Relaxed surfaces of Te2Sb3As (P-3m1)

Miller indices refer to the conventional cell with roughly a = 8.4 Å, c = 17.6 Å. A slab's termination, or an adsorbate's site, needn't be the most stable one. Unless it was free, the lattice is the bulk crystal's, which may come from another functional.

A (21-33) slab (30 As, 90 Sb and 60 Te atoms), relaxed in r2SCAN+rVV10 with the first 56 atoms held:
180
Lattice="19.5571 0 0 -1.8115 22.197 0 0 0 26.7972" pbc="T T F"
Sb 18.051 17.434 11.103
Sb 3.878 13.908 11.882
Sb 4.755 2.708 11.959
Sb 9.595 1.582 12.127
As 0.619 4.042 12.087
Te 15.7 5.268 12.078
Te 11.405 6.517 12.149
Sb 8.688 12.676 12.131
As -0.288 15.135 12.092
Te 14.795 16.371 12.075
Te 10.5 17.615 12.149
Sb 14.123 0.358 12.168
Te 7.111 7.766 12.22
As 2.634 8.992 12.211
Sb 13.216 11.452 12.171
Te 6.204 18.86 12.224
As 1.73 20.096 12.207
Sb 18.055 10.326 12.34
Sb 17.122 21.323 12.417
Sb 3.822 6.746 13.245
Sb 2.948 17.797 13.195
Te 14.793 9.19 13.328
As -1.196 19.058 13.342
Te 13.863 20.284 13.313
Sb 13.218 4.269 13.414
Sb 8.679 5.496 13.373
Sb -0.143 7.969 13.407
Te 10.5 10.433 13.397
Sb 1.586 12.898 13.387
Sb 12.321 15.37 13.421
Sb 7.781 16.598 13.38
Te 9.594 21.532 13.397
Te 7.136 0.582 13.48
As 2.638 1.808 13.452
Te 6.207 11.677 13.466
Sb 17.178 14.121 13.549
Sb 18.051 3.069 13.598
Sb 2.066 21.74 14.377
Sb 2.944 10.54 14.454
As 19.269 0.77 14.587
Te 14.795 2.007 14.57
Te 10.5 3.251 14.645
Sb 7.784 9.415 14.623
As 18.365 11.875 14.583
Te 13.888 13.101 14.574
Te 9.594 14.349 14.645
Sb 6.877 20.509 14.626
Te 6.204 4.495 14.719
As 1.73 5.732 14.702
Sb 12.311 8.19 14.663
Te 5.3 15.598 14.716
As 0.823 16.824 14.707
Sb 11.404 19.284 14.667
Sb 16.244 18.158 14.835
Sb 17.122 6.959 14.912
Sb 2.948 3.433 15.691
Te 13.387 13.213 7.02
Te 10.01 3.429 7.095
Te 9.26 14.451 7.07
Sb 16.596 7.066 7.357
Sb 10.964 19.234 7.384
Sb 1.035 5.815 7.471
Sb 0.023 16.8 7.479
As 4.466 4.332 7.657
As 3.883 15.39 7.714
Te 16.899 15.954 7.906
As 2.132 3.452 8.042
Sb 1.407 14.333 7.953
Te 17.949 4.699 8.122
Te 14.032 6.149 8.112
Sb 14.804 11.095 8.226
Sb 10.834 12.414 8.21
Te 8.393 18.413 8.241
Sb 11.413 1.307 8.308
Te 8.886 7.281 8.319
Te 12.392 17.009 8.278
Sb 6.239 2.489 8.44
Sb 5.514 13.441 8.512
Sb 2.981 19.339 8.536
Sb 14.759 22.065 8.472
Sb -0.866 20.591 8.615
As 3.615 8.245 8.698
Sb 0.063 9.555 8.746
Te 15.968 19.712 9.287
Sb 10.092 4.988 9.405
Sb 5.234 6.234 9.389
Sb 9.731 15.977 9.399
Te 12.579 9.836 9.514
Sb 14.64 14.866 9.534
Te 9.194 0.03 9.58
Sb 15.213 3.823 9.639
Sb 4.455 17.143 9.619
As 0.513 18.473 9.553
Te 11.543 20.958 9.603
As 1.35 7.364 9.687
Te 16.94 8.692 9.678
Te 8.141 11.12 9.687
As 4.365 1.135 9.823
As 3.48 12.263 9.776
Sb 0.308 2.512 9.898
Sb -0.598 13.536 9.917
Sb 4.608 9.892 10.593
Te 15.753 12.471 10.597
Sb 9.429 8.774 10.665
Te 11.47 13.762 10.731
Sb 3.782 21.046 10.702
Te 16.654 1.342 10.849
Te 12.346 2.721 10.818
Te 7.771 3.801 10.788
Sb 14.117 7.611 10.816
As 0.556 11.218 10.849
Te 7.098 14.92 10.789
Sb 8.922 19.961 10.84
Sb 1.608 0.093 10.87
Sb 13.266 18.615 10.87
Sb 3.238 5.023 11.061
As 2.462 16.143 11.123
Sb 18.771 6.189 11.227
Sb 2.198 14.665 15.57
As 18.549 4.734 15.657
Sb 17.752 15.833 15.748
As 0.862 9.686 15.927
Sb 11.183 12.01 15.937
Sb 6.849 13.354 15.906
Sb -0.15 20.734 15.926
Sb 7.754 2.163 16.006
Te 14.066 6.011 16.003
Te 9.573 7.047 15.962
Te 5.289 8.424 15.975
Te 13.029 17.003 15.971
Te 8.615 18.204 16.066
Sb 15.405 21.985 16.086
Sb 12.497 0.991 16.151
Sb 16.371 10.995 16.184
Te 4.299 19.483 16.209
Sb 2.02 7.365 16.829
Sb 1.154 18.319 16.937
As 17.511 8.621 17.007
As 16.638 19.718 16.973
Te 4.942 1.082 17.128
As 0.103 13.517 17.131
Te 11.964 20.83 17.125
As 0.883 2.372 17.218
Sb 16.566 3.708 17.169
Sb 6.681 5.933 17.155
Te 12.713 9.757 17.203
Te 8.559 11.016 17.184
Sb 5.466 17.109 17.285
Te 7.505 22.12 17.287
Sb 11.78 4.776 17.399
Sb 15.742 14.643 17.416
Sb 10.392 15.995 17.381
Te 4.135 12.236 17.526
Sb 1.424 11.318 18.031
As 17.351 12.627 18.087
Sb 2.24 0.263 18.187
Sb 18.015 1.49 18.275
Sb 15.515 7.44 18.34
Sb 14.755 18.354 18.301
Sb 5.338 9.882 18.357
Te 13.104 2.519 18.461
Sb 10.495 8.477 18.475
Te 11.716 13.564 18.54
Te 7.715 14.955 18.5
Te 3.903 5.086 18.597
Sb 9.267 19.562 18.579
Sb 5.279 20.879 18.566
Te 7.846 3.605 18.704
Sb 0.064 6.495 18.835
As -0.7 17.431 18.765
Te 3.24 15.995 18.943
As 17.135 5.463 19.086
As 16.53 16.541 19.137
Sb 0.551 15.152 19.276
Sb 5.259 2.735 19.421
Sb 1.281 3.939 19.384
Sb 9.152 12.734 19.396
Te 11.866 6.346 19.707
Te 10.869 17.531 19.695
Te 6.692 18.746 19.758

A (02-23) slab (24 As, 72 Sb and 48 Te atoms), relaxed in r2SCAN+rVV10 with the first 72 atoms held:
144
Lattice="8.4176 0 0 -4.2088 41.5305 0 0 0 24.1448" pbc="T T F"
Sb -2.17 29.994 10.239
Sb 2.17 29.994 10.239
Sb 4.209 9.245 10.273
Sb 0 9.288 10.335
Te 0 18.215 10.437
Te 4.209 18.237 10.419
As -2.101 34.337 10.449
As 2.101 34.337 10.449
Te -2.107 38.978 10.433
Te 2.107 38.978 10.433
Te 2.104 1.919 10.523
Te 6.313 1.919 10.523
Sb 0 4.274 10.494
Sb 4.209 4.267 10.502
Sb 0 13.436 10.535
As 4.209 13.575 10.454
Sb 2.102 20.34 10.548
Sb 6.316 20.34 10.548
Te 0 22.685 10.523
Te 4.209 22.685 10.523
Sb -2.102 25.03 10.498
Sb 2.102 25.03 10.498
Sb 0 31.933 10.511
Sb 4.209 41.102 10.544
Te 2.107 6.391 10.613
Te 6.31 6.391 10.613
As 2.101 11.033 10.597
As 6.317 11.033 10.597
Te 4.209 27.132 10.627
Te 0 27.154 10.609
As 4.209 31.794 10.592
Sb 0 41.095 10.553
Sb 0 36.081 10.712
Sb 2.17 15.375 10.808
Sb 6.248 15.375 10.808
Sb 4.209 36.124 10.773
Sb 2.039 11.148 13.337
Sb 6.378 11.148 13.337
Sb 4.209 31.93 13.372
Sb 0 31.973 13.433
As 2.108 15.491 13.547
As 6.309 15.491 13.547
Te 2.101 20.132 13.531
Te 6.316 20.132 13.531
Te 0 40.9 13.536
Te 4.209 40.922 13.518
Sb 2.107 1.494 13.647
Sb 6.31 1.494 13.647
Te 0 3.839 13.622
Te 4.209 3.839 13.622
Sb 2.107 6.184 13.596
Sb 6.31 6.184 13.596
Sb 4.209 13.087 13.61
Sb 0 22.256 13.643
Te -2.104 24.604 13.622
Te 2.104 24.604 13.622
Sb 0 26.959 13.592
Sb 4.209 26.952 13.601
Sb 0 36.121 13.634
As 4.209 36.259 13.553
Te 0 8.286 13.725
Te 4.209 8.308 13.708
As 0 12.949 13.69
Sb 4.209 22.249 13.651
Te -2.107 29.076 13.712
Te 2.107 29.076 13.712
As -2.101 33.717 13.696
As 2.101 33.717 13.696
Sb 4.209 17.235 13.81
Sb 0 17.278 13.872
Sb -2.17 38.06 13.906
Sb 2.17 38.06 13.906
Te 0 36.849 7.43
Sb 2.099 2.058 7.487
Sb 6.318 2.058 7.487
Sb 0 8.987 7.5
Te 2.107 16.021 7.514
Te 6.31 16.021 7.514
Sb 0 18.018 7.545
Sb 4.209 18.021 7.526
Te 2.103 20.561 7.549
Te 6.315 20.561 7.549
Sb 0 22.812 7.479
Sb 4.209 22.827 7.487
Te 4.209 36.817 7.537
Sb -2.11 38.835 7.543
Sb 2.11 38.835 7.543
Te 4.209 41.336 7.537
Te 0 4.22 7.562
Te 4.209 4.19 7.564
Sb 2.19 7.068 7.625
Sb 6.228 7.068 7.625
As 4.209 8.872 7.649
Te -2.099 24.977 7.557
Te 2.099 24.977 7.557
Sb 4.209 27.834 7.585
Sb 0 27.866 7.642
As -2.126 29.61 7.626
As 2.126 29.61 7.626
Te 0 41.333 7.563
Sb 0 13.133 7.68
Sb 4.209 13.181 7.764
Sb 4.209 32.219 7.804
As 0 32.377 7.762
Sb -2.033 34.102 7.761
Sb 2.033 34.102 7.761
As 2.125 11.487 7.98
As 6.293 11.487 7.98
As 2.084 15.036 16.165
As 6.333 15.036 16.165
Sb 4.209 35.834 16.341
Sb 0 13.342 16.381
Sb -2.033 33.952 16.384
Sb 2.033 33.952 16.384
As 0 35.677 16.383
Sb 4.209 13.39 16.465
As 0 17.651 16.496
Sb 2.019 19.455 16.52
Sb 6.398 19.455 16.52
As -2.126 38.444 16.519
As 2.126 38.444 16.519
Sb 0 40.187 16.503
Te 2.11 1.546 16.588
Te 6.308 1.546 16.588
Te 2.106 5.962 16.596
Te 6.311 5.962 16.596
Sb 0 8.502 16.619
Sb 4.209 8.505 16.6
Te 2.102 10.502 16.631
Te 6.316 10.502 16.631
Sb 4.209 17.537 16.645
Te 0 22.333 16.58
Te 4.209 22.303 16.582
Te 0 26.721 16.581
Te 4.209 26.718 16.607
Sb -2.11 29.219 16.602
Sb 2.11 29.219 16.602
Te 4.209 31.237 16.608
Sb 4.209 40.22 16.56
Sb 0 3.696 16.657
Sb 4.209 3.712 16.666
Sb -2.109 24.465 16.658
Sb 2.109 24.465 16.658
Te 0 31.205 16.714

A (01-12) slab (12 As, 36 Sb and 24 Te atoms), relaxed in r2SCAN+rVV10 with the first 28 atoms held:
72
Lattice="8.4176 0 0 0 22.8953 0 0 0 24.876" pbc="T T F"
Te 2.104 2.321 10.47
Te 6.313 2.321 10.47
Sb 0 -0.002 10.809
Sb 4.209 22.887 10.818
Te 2.101 20.773 10.986
Te 6.316 20.773 10.986
As 2.108 16.177 11.63
As 6.309 16.177 11.63
Sb 4.209 17.941 11.654
Sb 0 17.992 11.709
Sb 2.039 11.846 12.009
Sb 6.378 11.846 12.009
Sb 4.209 13.804 12.017
As 0 13.677 12.115
Te 0 9.062 12.781
Te 4.209 9.082 12.761
Sb 2.107 6.962 12.938
Sb 6.31 6.962 12.938
Te 0 4.642 13.28
Te 4.209 4.642 13.28
Sb 2.107 2.322 13.623
Sb 6.31 2.322 13.623
Te 0 0.222 13.779
Te 4.209 0.202 13.8
As 0 18.502 14.445
Sb 4.209 18.376 14.544
Sb 2.039 20.334 14.551
Sb 6.378 20.334 14.551
Te 0 4.173 7.195
Te 4.209 4.17 7.2
Sb 2.102 2.043 7.45
Sb 6.315 2.043 7.45
Te 0 22.713 7.855
Te 4.209 22.708 7.877
Sb 2.103 20.189 8.172
Sb 6.315 20.189 8.172
Te 4.209 18.209 8.316
Te 0 18.199 8.438
Sb 2.172 15.506 8.982
Sb 6.246 15.506 8.982
Sb 0 13.641 9.148
As 4.209 13.817 9.152
As 2.079 11.135 9.455
As 6.338 11.135 9.455
Te 2.114 6.783 9.727
Te 6.304 6.783 9.727
Sb 0 9.41 9.661
Sb 4.209 9.447 9.695
Sb 4.209 4.739 9.992
Sb 0 4.759 9.98
As 2.111 15.911 14.697
As 6.307 15.911 14.697
Sb 0 14.199 14.879
Sb 4.209 14.226 14.939
Te 2.094 11.597 15.57
Te 6.324 11.597 15.57
Sb 0 9.65 15.765
Sb 4.209 9.677 15.756
Te 2.11 7.154 15.873
Te 6.308 7.154 15.873
Sb 0 4.91 16.246
Sb 4.209 4.89 16.263
Te 2.107 2.78 16.546
Te 6.31 2.78 16.546
Sb 0 22.79 16.849
Sb 4.209 22.753 16.807
As 2.083 21.03 17.09
As 6.335 21.03 17.09
Sb 0 18.251 17.222
As 4.209 18.11 17.284
Sb 2.179 16.37 17.381
Sb 6.238 16.37 17.381

A (01-12) slab (12 As, 36 Sb and 24 Te atoms), relaxed in r2SCAN+rVV10 with the first 26 atoms held:
72
Lattice="8.4176 0 0 0 22.8953 0 0 0 25.5214" pbc="T T F"
As 0 18.502 11.115
Sb 4.209 18.376 11.214
Sb 2.039 20.334 11.221
Sb 6.378 20.334 11.221
Sb 0 14.188 11.521
Sb 4.209 14.239 11.577
As 2.108 16.003 11.601
As 6.309 16.003 11.601
Te 2.101 11.406 12.245
Te 6.316 11.406 12.245
Sb 0 9.286 12.422
Sb 4.209 9.292 12.413
Te 2.104 6.963 12.761
Te 6.313 6.963 12.761
Sb 0 4.634 13.109
Sb 4.209 4.64 13.099
Te 2.107 2.52 13.276
Te 6.31 2.52 13.276
As 2.101 20.819 13.921
As 6.317 20.819 13.921
Sb 0 22.583 13.945
Sb 4.209 22.634 14
Sb 2.17 16.488 14.3
Sb 6.248 16.488 14.3
Sb 0 18.446 14.307
As 4.209 18.32 14.406
Te 2.127 2.045 7.269
Te 2.102 20.626 7.658
Sb 0.013 22.564 7.731
Sb 4.199 22.558 7.767
Te 6.321 20.458 8.153
Sb 4.228 17.676 8.429
Sb 8.405 17.732 8.507
Sb 4.202 13.54 8.825
As 6.336 16.076 8.873
As 8.416 13.416 8.99
As 2.092 16.077 9.033
Te 0.012 8.81 9.303
Te 4.192 8.835 9.327
Sb 2.03 11.624 9.283
Sb 6.385 11.673 9.329
Sb 6.311 6.874 9.642
Sb 2.101 6.825 9.654
Sb 6.304 2.212 9.978
Sb 2.104 2.325 10.011
Te 4.243 4.493 10.148
Te 8.379 4.49 10.132
Te 0.008 0.183 10.516
Te 4.197 0.157 10.559
Te 4.217 13.743 15.005
Te 8.405 13.77 14.963
Te 0.034 9.433 15.373
Te 4.17 9.436 15.39
Sb 6.313 11.602 15.51
Sb 2.096 11.714 15.543
Sb 2.103 7.052 15.879
Sb 6.31 7.102 15.867
Sb 2.176 2.253 16.193
Sb 6.239 2.303 16.239
Te 4.221 5.117 16.219
Te 8.401 5.091 16.195
As 4.207 0.51 16.531
As 6.3 20.745 16.488
As 2.127 20.746 16.649
Sb 8.411 0.387 16.696
Sb 4.196 19.09 17.015
Sb 0.019 19.145 17.092
Te 2.112 16.363 17.368
Sb 4.222 14.258 17.791
Sb 8.407 14.264 17.754
Te 6.311 16.196 17.863
Te 6.336 11.882 18.252

A (21-32) slab (24 As, 72 Sb and 48 Te atoms), relaxed in r2SCAN+rVV10 with the first 64 atoms held:
144
Lattice="19.5571 0 0 7.246 21.059 0 0 0 27.4791" pbc="T T F"
Sb 21.378 6.103 11.492
Sb 24.992 16.633 11.487
As 9.88 4.169 11.667
As 13.507 14.704 11.662
Te 17.746 2.306 11.768
Te 21.369 12.835 11.768
As 6.054 0.442 11.869
As 9.673 10.967 11.874
Sb 17.746 9.037 12.049
Sb 21.359 19.568 12.043
Sb 6.678 7.033 12.336
Te 2.481 3.348 12.449
Te 14.357 5.151 12.4
Te 6.107 13.882 12.445
Te 18.005 15.675 12.411
Sb 10.245 17.478 12.417
Sb 13.817 12.069 12.503
Sb 10.19 1.593 12.556
Sb 22.273 9.999 12.807
Sb 25.899 20.532 12.804
Sb 10.643 8.114 12.93
As 14.411 18.591 12.975
Te 18.651 6.2 13.083
Te 22.274 16.729 13.083
Sb 7.103 4.285 13.236
As 10.581 14.868 13.191
Sb 15.03 2.4 13.359
Sb 18.65 12.926 13.362
Sb 7.556 10.807 13.61
Sb 3.929 0.331 13.663
Te 15.264 9.051 13.717
Sb 14.747 15.981 13.749
Te 18.885 19.577 13.721
Sb 11.068 5.366 13.83
Te 3.388 7.248 13.766
Te 6.986 17.784 13.755
Sb 19.557 3.362 14.117
Sb 23.19 13.891 14.122
As 8.072 1.433 14.292
As 11.692 11.957 14.297
Te 19.557 10.094 14.398
Te 23.18 20.623 14.398
As 7.865 8.23 14.499
As 11.485 18.755 14.504
Sb 15.925 6.297 14.674
Sb 19.557 16.825 14.679
Te 12.571 2.404 15.041
Sb 4.81 4.207 15.047
Te 16.169 12.94 15.03
Sb 8.49 14.821 14.966
Te 0.672 0.611 15.075
Te 4.293 11.137 15.079
Sb 15.628 19.857 15.133
Sb 12.001 9.381 15.186
Sb 20.464 7.262 15.434
Sb 24.085 17.788 15.437
As 8.976 5.32 15.605
Sb 12.454 15.902 15.56
Te 16.84 3.458 15.713
Te 20.463 13.988 15.713
As 5.146 1.597 15.821
Sb 8.914 12.074 15.866
Sb 16.841 10.188 15.989
Sb 20.462 20.714 15.992
Te 14.45 0.185 7.075
Te 18.124 10.718 7.075
Sb 18.738 8.195 8.129
Sb 22.317 18.681 8.143
Te 15.387 4.096 8.316
Te 19.09 14.61 8.299
Sb 15.713 1.439 9.214
Te 19.657 4.912 9.169
Sb 19.401 11.985 9.235
Te 23.293 15.513 9.174
As 11.361 7.087 9.57
Te 16.337 7.867 9.607
As 14.862 17.5 9.585
Te 19.929 18.412 9.65
Sb 12.029 20.36 9.802
Sb 8.334 9.777 9.875
Sb 12.126 4.687 10.248
Sb 4.796 12.674 10.226
Sb 0.949 2.339 10.265
Te 20.416 8.928 10.319
Sb 15.707 15.089 10.255
Sb 12.218 17.515 10.258
Te 24.006 19.478 10.312
Sb 17.024 5.066 10.431
Sb 20.735 15.591 10.422
Sb 8.491 0.421 10.544
As 12.324 10.983 10.603
As 8.985 7.337 10.804
Te 5.58 9.933 10.835
Te 17.114 11.798 11.043
Te 13.461 1.28 11.064
Sb 5.504 2.996 11.177
Sb 12.967 8.506 11.185
Te 9.554 20.628 11.223
Sb 9.146 13.574 11.285
Sb 16.449 18.792 11.295
Sb 9.435 2.708 16.268
Sb 9.47 18.641 16.344
Te 1.716 4.54 16.423
Sb 5.842 8.113 16.367
Sb 12.859 13.133 16.382
Te 16.849 16.879 16.446
Te 13.069 6.382 16.494
Te 5.367 14.975 16.471
As 13.432 19.435 16.572
As 9.581 8.937 16.859
Sb 17.558 0.701 17.004
Sb 21.168 11.256 17.022
As 9.763 16.01 17.04
As 6.012 5.481 17.071
Sb 13.97 3.588 17.205
Te 17.843 7.32 17.179
Sb 17.614 14.107 17.156
Te 21.435 17.865 17.173
Sb 2.846 1.514 17.412
Sb 10.38 6.441 17.603
Sb 14.152 17.054 17.565
Sb 6.796 11.645 17.743
Te 21.981 8.455 17.773
Te 25.556 18.944 17.828
Sb 6.46 2.112 18.127
Sb 11.664 10.092 18.116
Sb 18.982 4.316 18.238
Te 14.994 0.813 18.287
As 7.432 9.082 18.28
Te 18.589 11.268 18.281
Sb 22.584 14.827 18.262
As 11.073 12.67 18.366
Sb 7.706 15.366 18.643
Sb 3.907 5.337 18.742
Sb 10.498 20.039 18.709
Sb 13.388 20.445 19.008
Te 19.398 1.642 19.073
Te 22.78 12.202 19.203
As 8.661 12.982 19.192
Sb 19.575 8.166 19.28
Sb 23.144 18.678 19.31
As 4.184 2.8 19.387
Te 20.246 5.572 20.372
Te 23.701 16.116 20.45

A (12-35) slab (30 As, 90 Sb and 60 Te atoms), relaxed in r2SCAN+rVV10 with the first 68 atoms held:
180
Lattice="22.2708 0 0 4.7723 22.3924 0 0 0 25.1376" pbc="T T F"
Te 8.748 2.675 10.48
Te 19.888 2.677 10.483
Sb 6.363 12.294 10.551
Sb 17.449 12.325 10.598
Sb 14.315 17.987 10.771
Sb 25.452 17.977 10.775
As 5.566 8.052 10.943
As 16.707 8.055 10.947
As 3.973 10.947 11.018
As 15.114 10.95 11.022
Te 12.726 20.697 10.982
Te 23.862 20.697 10.982
Sb 6.365 1.016 11.194
Sb 17.498 1.025 11.189
Sb 3.231 6.677 11.366
Sb 14.317 6.709 11.414
Te 11.932 16.327 11.484
Te 23.063 16.325 11.481
Te 4.772 3.502 11.586
Te 15.905 3.526 11.571
Sb 24.632 13.094 11.583
Sb 13.595 13.146 11.651
Sb 23.862 9.029 11.933
Sb 10.343 18.833 11.855
Sb 21.474 18.831 11.853
As 12.723 8.904 12.035
As 22.274 11.793 12.102
Te 8.749 21.545 12.068
Te 19.885 21.545 12.068
Sb 11.135 11.669 12.203
Sb 2.383 1.864 12.281
Sb 13.523 1.866 12.284
Sb 21.401 7.551 12.486
Sb 10.365 7.603 12.553
Te 7.954 17.195 12.551
Te 19.091 17.171 12.566
Te 11.934 4.372 12.655
Te 23.065 4.37 12.652
Sb 20.68 13.989 12.723
Sb 9.495 14.02 12.77
Sb 6.361 19.682 12.943
Sb 17.498 19.672 12.948
As 19.883 9.747 13.115
As 8.754 9.75 13.119
Te 0 0 13.154
Te 11.135 0 13.154
As 7.16 12.645 13.194
As 18.29 12.642 13.19
Sb 9.545 2.721 13.361
Sb 20.682 2.711 13.366
Sb 17.548 8.372 13.539
Sb 6.363 8.404 13.586
Te 7.952 5.221 13.743
Te 3.978 18.022 13.656
Te 15.109 18.02 13.653
Te 19.089 5.198 13.758
Sb 5.642 14.841 13.823
Sb 16.678 14.789 13.755
Sb 13.52 20.526 14.025
Sb 24.66 20.528 14.028
Sb 15.908 10.724 14.106
Te 7.158 0.848 14.24
Te 18.294 0.848 14.24
As 4.769 10.599 14.207
As 14.32 13.488 14.274
Sb 3.182 13.364 14.375
Sb 5.569 3.562 14.456
Sb 16.7 3.559 14.453
Te 25.526 22.343 7.274
Te 14.402 22.376 7.274
Sb 4.796 8.366 7.468
As 15.998 8.968 7.515
Sb 7.264 9.827 7.554
Te 6.096 12.4 7.612
Sb 17.163 6.506 7.771
Sb 17.718 10.954 7.774
Sb 15.041 15.192 7.847
Sb 3.923 15.264 7.816
Te 13.93 17.754 7.796
Te 24.95 17.821 7.831
Sb 12.085 20.939 7.852
Sb 23.231 20.905 7.938
As 5.965 5.992 8.02
Te 23.909 13.672 8.13
Te 12.689 13.675 8.223
Te 5.653 0.768 8.332
Te 16.763 0.765 8.324
Sb 15.207 4.574 8.38
Sb 3.977 4.362 8.487
Sb 3.146 10.543 8.545
Sb 14.176 10.572 8.591
Sb 11.165 16.047 8.717
Sb 22.32 16.033 8.689
As 2.246 6.297 8.912
As 13.376 6.359 8.933
Te 20.722 18.777 8.89
Te 9.576 18.852 8.943
Sb 8.024 21.51 9.114
Te 12.85 1.652 9.234
Te 19.888 14.531 9.215
Te 8.781 14.588 9.228
Sb 19.191 21.486 9.225
Te 1.66 1.708 9.285
As 23.197 9.246 9.35
Sb 11.244 4.893 9.546
Sb 10.286 11.26 9.516
Sb 22.295 4.992 9.603
As 12.076 9.174 9.599
Sb 21.59 11.423 9.551
Sb 18.461 17.005 9.604
Sb 7.306 17.064 9.57
Sb 9.54 7.225 9.817
Sb 10.456 0.169 9.938
Sb 21.569 0.198 9.948
As 20.703 7.167 9.943
Sb 19.117 10.003 10.086
Te 5.601 19.783 10.057
Te 16.732 19.769 10.058
As 7.914 10.043 10.163
Sb 18.31 5.956 10.37
Sb 7.056 5.892 10.485
Te 4.778 15.426 10.552
Te 15.898 15.449 10.57
Te 3.995 6.128 14.605
Te 15.117 6.182 14.657
Sb 12.714 15.623 14.785
Te 11.14 18.996 14.821
Te 22.289 18.965 14.792
Sb 23.8 15.665 14.865
As 22.986 11.533 15.135
Te 3.157 1.83 15.207
Te 14.282 1.815 15.192
Sb 2.459 9.466 15.157
Sb 13.553 9.476 15.239
As 11.868 11.545 15.208
Sb 9.436 21.421 15.169
As 21.431 14.422 15.282
As 10.28 14.493 15.289
Sb 20.593 21.39 15.323
Sb 1.437 4.529 15.606
Sb 12.743 4.701 15.55
Sb 19.93 16.626 15.592
Sb 8.713 16.693 15.597
Sb 9.612 10.075 15.656
Sb 20.646 10.2 15.663
As 19.008 12.36 15.706
Sb 7.876 12.389 15.836
Sb 0.72 0.072 16.007
Te 22.251 7.021 16
Te 7.086 19.929 15.961
Te 18.216 19.852 16.014
Sb 16.684 22.388 15.996
Te 11.157 7.026 16.11
As 6.538 15.272 16.29
Te 21.454 2.788 16.375
Sb 17.656 15.14 16.436
Te 10.308 2.683 16.501
Sb 8.722 5.516 16.537
Sb 19.86 5.522 16.536
Sb 5.542 10.989 16.695
Sb 16.853 11.164 16.722
Sb 4.618 17.05 16.698
Sb 15.625 17.103 16.724
Te 25.404 20.82 16.92
Sb 8.113 0.981 17.047
Te 7.172 7.922 16.983
Te 18.287 7.931 17.004
Te 14.283 20.919 16.969
As 13.863 15.237 17.208
As 25.049 15.268 17.245
Sb 18.954 0.674 17.263
Sb 4.838 6.379 17.334
Sb 15.993 6.365 17.418
Te 17.145 3.836 17.467
Te 6.015 3.852 17.479
Sb 24.163 11.127 17.521
Sb 13.114 11.189 17.578
As 3.841 12.939 17.57
As 15.042 13.013 17.61
Te 21.41 21.659 17.984
